Relaxed surfaces of CaYSi2Te6 (R3)

Miller indices refer to the conventional cell with roughly a = 7.4 Å, c = 20.8 Å. A slab's termination, or an adsorbate's site, needn't be the most stable one. Unless it was free, the lattice is the bulk crystal's, which may come from another functional.

A (0001) slab (1 Ca, 2 Si, 6 Te and 1 Y atoms), relaxed in RPBE with the first 2 atoms held:
10
Lattice="7.3698 0 0 -3.6849 6.3824 0 0 0 19.157" pbc="T T F"
Ca 3.685 2.127 9.564
Y 0 4.255 9.585
Te -1.111 2.137 7.549
Te 2.39 4.351 7.549
Te -1.278 6.276 7.549
Si 0 0 8.4
Si 0 0 10.749
Te 1.124 2.13 11.6
Te -2.402 4.344 11.6
Te 1.278 6.291 11.6

A (0001) slab with H added as an adsorbate (1 Ca, 1 H, 2 Si, 6 Te and 1 Y atoms), relaxed in RPBE with the first 6 atoms held:
11
Lattice="7.3698 0 0 -3.6849 6.3824 0 0 0 19.157" pbc="T T F"
Te 1.124 2.13 6.307
Te -2.402 4.344 6.307
Te 1.278 6.291 6.307
Si 0 0 7.158
Ca 3.685 2.127 8.343
Y 0 4.255 8.322
Si 3.773 6.209 9.505
Te 2.432 4.253 10.389
Te -1.225 6.231 10.401
H 4.904 1.556 10.528
Te -0.826 2.007 10.648

A (0001) slab with H added as an adsorbate (1 Ca, 1 H, 2 Si, 6 Te and 1 Y atoms), relaxed in RPBE with the first 6 atoms held:
11
Lattice="7.3698 0 0 -3.6849 6.3824 0 0 0 19.157" pbc="T T F"
Te 1.124 2.13 6.307
Te -2.402 4.344 6.307
Te 1.278 6.291 6.307
Si 0 0 7.158
Ca 3.685 2.127 8.343
Y 0 4.255 8.322
Si 7.042 0.023 9.494
Te -1.48 6.338 10.185
Te -1.25 2.18 10.395
Te 2.27 4.345 10.425
H -1.409 6.063 11.833

A (0001) slab (1 Ca, 2 Si, 6 Te and 1 Y atoms), relaxed in RPBE with the first 6 atoms held:
10
Lattice="7.3698 0 0 -3.6849 6.3824 0 0 0 19.157" pbc="T T F"
Te 1.124 2.13 6.307
Te -2.402 4.344 6.307
Te 1.278 6.291 6.307
Si 0 0 7.158
Ca 3.685 2.127 8.343
Y 0 4.255 8.322
Si 0 0 9.506
Te -1.106 2.139 10.36
Te 2.387 4.353 10.359
Te -1.278 6.273 10.358

A (0001) slab with H2O added as an adsorbate (1 Ca, 2 H, 1 O, 2 Si, 6 Te and 1 Y atoms), relaxed in RPBE with the first 6 atoms held:
13
Lattice="7.3698 0 0 -3.6849 6.3824 0 0 0 19.157" pbc="T T F"
Te -1.111 2.137 6.299
Te 2.39 4.351 6.299
Te -1.278 6.276 6.299
Si 0 0 7.15
Ca 3.685 2.127 8.314
Y 0 4.255 8.335
Si -3.676 6.381 9.499
Te 1.283 6.291 10.346
Te 1.124 2.133 10.351
Te -2.396 4.344 10.353
H 0.608 5.924 13.736
O -0.108 5.791 14.377
H 0.257 5.142 15
